Relaxed structures from a DFT study of SiBrI2 adsorbed on Si-terminated hexagonal MoSi2(10-11)

They can include metastable forms and reference structures, such as a clean host or a free molecule. Learned potentials proposed many of the starting structures, and made any amorphous part.

A slab (BrI2Mo18Si43), relaxed in rev-vdW-DF2 with the first 27 atoms held:
64
Lattice="10.3614 0 0 -1.1248 10.3002 0 0 0 22.5" pbc="T T F"
Si 4.466 0.665 6
Si 9.451 2.389 6.018
Si 7.545 4.098 6
Si 2.169 5.822 6.018
Si 0.262 7.532 6
Si 5.248 9.255 6.018
Si 1.502 1.751 6.596
Si 4.58 5.184 6.596
Si 7.659 8.617 6.596
Si 7.383 1.099 7.139
Mo 5.476 2.832 7.148
Si 0.1 4.532 7.139
Mo 8.555 6.265 7.148
Si 3.179 7.965 7.139
Mo 1.273 9.699 7.148
Mo 9.818 0.487 7.717
Mo 2.536 3.92 7.717
Mo 5.614 7.354 7.717
Si 3.408 1.566 8.296
Mo 8.417 3.292 8.287
Si 6.487 4.999 8.296
Mo 1.134 6.726 8.287
Si -0.796 8.433 8.296
Mo 4.213 10.159 8.287
Si 0.491 2.657 8.839
Si 3.57 6.09 8.839
Si 6.649 9.524 8.839
Si 1.4 0.37 9.358
Si 6.343 2.113 9.421
Si 4.46 3.798 9.397
Si 9.442 5.534 9.42
Si 7.546 7.231 9.364
Si 2.172 8.97 9.417
Si 8.733 1.473 10.013
Si 1.486 4.903 10.083
Si 4.573 8.336 10.069
Mo 2.359 2.533 10.542
Mo 5.422 5.987 10.474
Mo 8.511 9.426 10.477
Si 7.348 4.268 10.59
Si 0.067 7.683 10.558
Si 4.265 0.84 10.693
Mo 6.731 0.192 11.111
Mo 9.776 3.637 11.135
Mo 2.499 7.049 11.178
Mo 5.345 3.078 11.648
Mo 8.332 6.5 11.602
Mo 1.004 9.871 11.586
Si 0.153 1.254 11.749
Si 3.396 4.686 11.83
Si 6.444 8.143 11.84
Si 7.743 2.361 12.194
Si 0.351 5.888 12.247
Si 3.444 9.219 12.267
Si 1.391 3.593 12.816
Si 6.336 5.235 12.82
Si 4.542 6.854 12.835
Si 9.348 8.583 12.826
Si 7.599 10.292 12.847
Si 2.223 1.454 13.076
I 4.671 2.257 14.357
Si 3.713 9.871 14.529
Br 2.01 9.349 15.913
I 5.78 9.52 15.862

A slab (BrI2Mo18Si43), relaxed in rev-vdW-DF2 with the first 27 atoms held:
64
Lattice="10.3614 0 0 -1.1248 10.3002 0 0 0 22.5" pbc="T T F"
Si 4.466 0.665 6
Si 9.451 2.389 6.018
Si 7.545 4.098 6
Si 2.169 5.822 6.018
Si 0.262 7.532 6
Si 5.248 9.255 6.018
Si 1.502 1.751 6.596
Si 4.58 5.184 6.596
Si 7.659 8.617 6.596
Si 7.383 1.099 7.139
Mo 5.476 2.832 7.148
Si 0.1 4.532 7.139
Mo 8.555 6.265 7.148
Si 3.179 7.965 7.139
Mo 1.273 9.699 7.148
Mo 9.818 0.487 7.717
Mo 2.536 3.92 7.717
Mo 5.614 7.354 7.717
Si 3.408 1.566 8.296
Mo 8.417 3.292 8.287
Si 6.487 4.999 8.296
Mo 1.134 6.726 8.287
Si -0.796 8.433 8.296
Mo 4.213 10.159 8.287
Si 0.491 2.657 8.839
Si 3.57 6.09 8.839
Si 6.649 9.524 8.839
Si 1.4 0.37 9.358
Si 6.342 2.113 9.421
Si 4.459 3.798 9.397
Si 9.442 5.534 9.42
Si 7.545 7.231 9.364
Si 2.172 8.97 9.416
Si 8.732 1.473 10.012
Si 1.486 4.903 10.083
Si 4.572 8.337 10.071
Mo 2.359 2.532 10.543
Mo 5.422 5.987 10.475
Mo 8.51 9.426 10.478
Si 7.348 4.268 10.589
Si 0.067 7.682 10.557
Si 4.264 0.84 10.694
Mo 6.731 0.193 11.11
Mo 9.776 3.638 11.135
Mo 2.499 7.049 11.178
Mo 5.346 3.078 11.647
Mo 8.332 6.5 11.602
Mo 1.002 9.87 11.586
Si 0.153 1.255 11.747
Si 3.397 4.686 11.83
Si 6.444 8.144 11.841
Si 7.744 2.361 12.192
Si 0.352 5.887 12.247
Si 3.442 9.219 12.268
Si 1.392 3.59 12.817
Si 6.338 5.235 12.819
Si 4.543 6.853 12.836
Si 9.348 8.579 12.824
Si 7.601 10.292 12.846
Si 2.217 1.446 13.083
I 4.675 2.256 14.356
Si 3.719 9.878 14.525
Br 5.638 9.584 15.671
I 1.887 9.257 16.082

A slab (BrI2Mo18Si43), relaxed in rev-vdW-DF2 with the first 27 atoms held:
64
Lattice="10.3614 0 0 -1.1248 10.3002 0 0 0 22.5" pbc="T T F"
Si 4.466 0.665 6
Si 9.451 2.389 6.018
Si 7.545 4.098 6
Si 2.169 5.822 6.018
Si 0.262 7.532 6
Si 5.248 9.255 6.018
Si 1.502 1.751 6.596
Si 4.58 5.184 6.596
Si 7.659 8.617 6.596
Si 7.383 1.099 7.139
Mo 5.476 2.832 7.148
Si 0.1 4.532 7.139
Mo 8.555 6.265 7.148
Si 3.179 7.965 7.139
Mo 1.273 9.699 7.148
Mo 9.818 0.487 7.717
Mo 2.536 3.92 7.717
Mo 5.614 7.354 7.717
Si 3.408 1.566 8.296
Mo 8.417 3.292 8.287
Si 6.487 4.999 8.296
Mo 1.134 6.726 8.287
Si -0.796 8.433 8.296
Mo 4.213 10.159 8.287
Si 0.491 2.657 8.839
Si 3.57 6.09 8.839
Si 6.649 9.524 8.839
Si 1.39 0.372 9.373
Si 6.362 2.111 9.435
Si 4.469 3.808 9.37
Si 9.436 5.541 9.427
Si 7.545 7.234 9.377
Si 2.159 8.971 9.434
Si 8.765 1.481 10.091
Si 1.482 4.917 10.084
Si 4.562 8.351 10.086
Mo 2.338 2.559 10.475
Mo 5.42 5.996 10.461
Mo 8.498 9.419 10.468
Si 4.266 0.849 10.589
Si 7.348 4.245 10.628
Si 0.071 7.712 10.598
Mo 6.7 0.195 11.165
Mo 9.795 3.637 11.162
Mo 2.505 7.06 11.189
Mo 5.252 3.064 11.601
Mo 8.332 6.481 11.62
Mo 1.045 9.929 11.621
Si 0.301 1.286 11.83
Si 3.397 4.712 11.816
Si 6.469 8.143 11.84
Si 0.381 5.839 12.229
Si 3.454 9.302 12.235
Si 7.649 2.388 12.392
Si 3.242 1.745 12.842
Si 1.485 3.438 12.821
Si 6.274 5.159 12.812
Si 4.577 6.883 12.826
Si 9.372 8.604 12.834
Si 7.626 10.286 12.798
Si 7.909 2.391 14.792
Br 9.991 2.057 15.608
I 6.449 0.579 15.699
I 7.171 4.495 15.931

A slab (BrI2Mo18Si43), relaxed in rev-vdW-DF2 with the first 27 atoms held:
64
Lattice="10.3614 0 0 -1.1248 10.3002 0 0 0 22.5" pbc="T T F"
Si 4.466 0.665 6
Si 9.451 2.389 6.018
Si 7.545 4.098 6
Si 2.169 5.822 6.018
Si 0.262 7.532 6
Si 5.248 9.255 6.018
Si 1.502 1.751 6.596
Si 4.58 5.184 6.596
Si 7.659 8.617 6.596
Si 7.383 1.099 7.139
Mo 5.476 2.832 7.148
Si 0.1 4.532 7.139
Mo 8.555 6.265 7.148
Si 3.179 7.965 7.139
Mo 1.273 9.699 7.148
Mo 9.818 0.487 7.717
Mo 2.536 3.92 7.717
Mo 5.614 7.354 7.717
Si 3.408 1.566 8.296
Mo 8.417 3.292 8.287
Si 6.487 4.999 8.296
Mo 1.134 6.726 8.287
Si -0.796 8.433 8.296
Mo 4.213 10.159 8.287
Si 0.491 2.657 8.839
Si 3.57 6.09 8.839
Si 6.649 9.524 8.839
Si 1.387 0.367 9.377
Si 6.363 2.104 9.435
Si 4.469 3.805 9.373
Si 9.442 5.545 9.435
Si 7.548 7.241 9.369
Si 2.154 8.974 9.428
Si 8.765 1.484 10.086
Si 1.483 4.913 10.089
Si 4.561 8.35 10.084
Mo 2.341 2.553 10.469
Mo 5.417 5.993 10.473
Mo 8.5 9.429 10.462
Si 4.274 0.845 10.599
Si 7.345 4.283 10.59
Si 0.067 7.679 10.629
Mo 6.708 0.193 11.19
Mo 9.779 3.629 11.164
Mo 2.513 7.069 11.16
Mo 5.25 3.063 11.622
Mo 8.332 6.498 11.599
Mo 1.051 9.915 11.62
Si 0.312 1.277 11.84
Si 3.377 4.718 11.827
Si 6.478 8.147 11.813
Si 7.659 2.435 12.236
Si 3.46 9.27 12.23
Si 0.37 5.821 12.392
Si 8.78 0.019 12.825
Si 3.215 1.737 12.834
Si 1.469 3.419 12.8
Si 6.326 5.183 12.841
Si 4.562 6.873 12.821
Si 9.354 8.597 12.809
Si 0.578 5.834 14.799
I 9.472 4.014 15.675
I 2.853 5.517 15.765
Br -0.163 7.736 15.793

A slab (BrI2Mo18Si43), relaxed in rev-vdW-DF2 with the first 27 atoms held:
64
Lattice="10.3614 0 0 -1.1248 10.3002 0 0 0 22.5" pbc="T T F"
Si 4.466 0.665 6
Si 9.451 2.389 6.018
Si 7.545 4.098 6
Si 2.169 5.822 6.018
Si 0.262 7.532 6
Si 5.248 9.255 6.018
Si 1.502 1.751 6.596
Si 4.58 5.184 6.596
Si 7.659 8.617 6.596
Si 7.383 1.099 7.139
Mo 5.476 2.832 7.148
Si 0.1 4.532 7.139
Mo 8.555 6.265 7.148
Si 3.179 7.965 7.139
Mo 1.273 9.699 7.148
Mo 9.818 0.487 7.717
Mo 2.536 3.92 7.717
Mo 5.614 7.354 7.717
Si 3.408 1.566 8.296
Mo 8.417 3.292 8.287
Si 6.487 4.999 8.296
Mo 1.134 6.726 8.287
Si -0.796 8.433 8.296
Mo 4.213 10.159 8.287
Si 0.491 2.657 8.839
Si 3.57 6.09 8.839
Si 6.649 9.524 8.839
Si 1.382 0.369 9.387
Si 6.358 2.1 9.416
Si 4.468 3.802 9.361
Si 9.459 5.539 9.415
Si 7.555 7.236 9.369
Si 2.141 8.975 9.438
Si 4.543 8.338 10.034
Si 8.767 1.469 10.074
Si 1.49 4.918 10.08
Mo 2.345 2.564 10.459
Mo 5.442 5.991 10.472
Mo 8.503 9.4 10.542
Si 4.262 0.821 10.608
Si 7.354 4.246 10.557
Si 0.062 7.727 10.655
Mo 6.702 0.207 11.127
Mo 9.782 3.627 11.175
Mo 2.515 7.051 11.179
Mo 5.253 3.058 11.595
Mo 8.304 6.427 11.606
Mo 1.108 9.973 11.635
Si 0.299 1.271 11.822
Si 3.384 4.697 11.832
Si 6.344 8.141 11.804
Si 7.636 2.437 12.232
Si 0.383 5.807 12.213
Si 3.518 9.245 12.302
Si 8.684 0.146 12.812
Si 3.247 1.828 12.788
Si 1.456 3.433 12.83
Si 6.285 5.124 12.818
Si 4.565 6.82 12.826
Si 8.508 8.332 13.073
I 0.584 9.172 14.449
Si 3.258 9.362 14.69
I 4.995 1.148 15.894
Br 3.87 7.684 16.084
